Relaxed structures: P4/nmm TaMoN(001) on Fm-3m SrTe(100)

5 cells of TaMoN(001) on 2 of SrTe(100), with [2-10] along [001]; the film is strained by −2.8% and −2.8% in the plane and +2.0% along its normal. The learned potential PET-MAD placed the film on the substrate, for up to three pairs of terminations. DFT then relaxed up to 6 Å on each side of the interface, with the rest of the substrate held and the rest of the film rigid, and the same atoms of each slab alone.

The interface (20 Mo, 20 N, 12 Sr, 20 Ta and 12 Te atoms), relaxed in r2SCAN+rVV10:
84
Lattice="4.723 4.723 0 -4.723 4.723 0 0 0 48" pbc="T T F"
Te 0.004 0.004 7.223
Te 0.004 4.727 7.223
Sr -2.355 2.364 7.349
Sr -2.355 7.087 7.349
Te -2.358 2.366 10.608
Te 2.365 2.366 10.608
Sr -4.716 4.728 10.565
Sr 0.007 4.728 10.565
Te 0 0 13.915
Sr -2.361 2.361 13.915
Sr 2.361 2.361 13.915
Te 0 4.723 13.915
Sr 0 0 17.254
Te -2.362 2.362 17.254
Te 2.361 2.361 17.254
Sr 0 4.723 17.254
Te -0.017 0.026 20.597
Te 0.006 4.696 20.598
Sr -2.342 7.072 20.589
Sr 2.33 7.095 20.588
Sr 0.072 0.086 23.929
Sr -0.092 4.634 23.928
Te -2.277 7.074 23.923
Te 2.257 7.092 23.923
N -0.916 4.252 26.727
N -3.845 5.184 26.724
N -0.019 7.079 26.845
N 1.859 3.336 26.932
N 2.825 6.1 26.932
Ta -2.83 3.289 27.086
Ta -1.931 6.147 27.086
Ta -0.02 2.356 27.221
Ta 3.755 4.216 27.278
Ta 0.93 5.219 27.28
Mo -0.985 4.253 29.013
Mo -3.777 5.182 29.012
Mo 1.867 3.284 29.101
Mo 2.818 6.152 29.101
Mo -0.02 7.08 29.062
Mo -0.02 2.356 30.621
Mo -2.851 3.312 30.626
Mo 3.769 4.243 30.622
Mo 0.915 5.192 30.622
Mo -1.911 6.123 30.626
Ta 1.87 3.301 32.486
Ta -0.964 4.246 32.486
Ta -3.798 5.19 32.486
Ta 2.815 6.135 32.486
Ta -0.019 7.08 32.486
N -0.02 2.356 32.843
N -2.853 3.301 32.843
N 3.759 4.245 32.843
N 0.925 5.19 32.843
N -1.909 6.135 32.843
N 1.87 3.301 34.779
N -0.964 4.246 34.779
N -3.798 5.191 34.779
N 2.814 6.135 34.779
N -0.02 7.08 34.779
Ta -0.02 2.357 35.133
Ta -2.853 3.302 35.133
Ta 3.759 4.246 35.133
Ta 0.925 5.191 35.133
Ta -1.909 6.136 35.133
Mo 1.867 3.299 36.979
Mo -0.967 4.244 36.979
Mo -3.801 5.188 36.979
Mo 2.811 6.133 36.979
Mo -0.022 7.077 36.979
Mo -0.022 2.354 38.518
Mo -2.856 3.299 38.518
Mo 3.756 4.244 38.518
Mo 0.922 5.188 38.518
Mo -1.911 6.133 38.518
Ta 1.867 3.297 40.395
Ta -0.967 4.242 40.395
Ta -3.801 5.186 40.395
Ta 2.812 6.131 40.395
Ta -0.022 7.075 40.395
N -0.022 2.351 40.765
N -2.856 3.296 40.765
N 3.756 4.24 40.765
N 0.922 5.185 40.765
N -1.912 6.129 40.765

The strained slab of P4/nmm TaMoN(001) alone (20 Mo, 20 N and 20 Ta atoms), relaxed in r2SCAN+rVV10:
60
Lattice="4.723 4.723 0 -4.723 4.723 0 0 0 28" pbc="T T F"
N 1.87 3.302 7.009
N -0.964 4.247 7.009
N -3.798 5.191 7.009
N 2.815 6.136 7.009
N -0.019 7.08 7.009
Ta -0.019 2.357 7.404
Ta -2.853 3.302 7.404
Ta 3.759 4.247 7.404
Ta 0.926 5.191 7.404
Ta -1.908 6.136 7.404
Mo 1.87 3.302 9.251
Mo -0.964 4.247 9.251
Mo -3.797 5.191 9.251
Mo 2.815 6.136 9.251
Mo -0.019 7.081 9.251
Mo -0.019 2.357 10.813
Mo -2.853 3.302 10.813
Mo 3.759 4.247 10.813
Mo 0.925 5.191 10.813
Mo -1.909 6.136 10.813
Ta 1.87 3.302 12.675
Ta -0.964 4.247 12.675
Ta -3.798 5.191 12.675
Ta 2.815 6.136 12.675
Ta -0.019 7.081 12.675
N -0.019 2.357 13.032
N -2.853 3.302 13.032
N 3.759 4.246 13.032
N 0.925 5.191 13.032
N -1.909 6.136 13.032
N 1.87 3.303 14.968
N -0.964 4.247 14.968
N -3.798 5.192 14.968
N 2.814 6.136 14.968
N -0.02 7.081 14.968
Ta -0.019 2.358 15.323
Ta -2.853 3.303 15.323
Ta 3.759 4.247 15.323
Ta 0.925 5.192 15.323
Ta -1.909 6.137 15.323
Mo 1.867 3.3 17.169
Mo -0.967 4.245 17.169
Mo -3.801 5.189 17.169
Mo 2.811 6.134 17.169
Mo -0.022 7.079 17.169
Mo -0.022 2.356 18.707
Mo -2.856 3.3 18.707
Mo 3.756 4.245 18.707
Mo 0.923 5.189 18.707
Mo -1.911 6.134 18.707
Ta 1.867 3.298 20.584
Ta -0.967 4.243 20.584
Ta -3.8 5.187 20.584
Ta 2.812 6.132 20.584
Ta -0.022 7.077 20.584
N -0.022 2.352 20.954
N -2.856 3.297 20.954
N 3.756 4.241 20.954
N 0.922 5.186 20.954
N -1.911 6.13 20.954
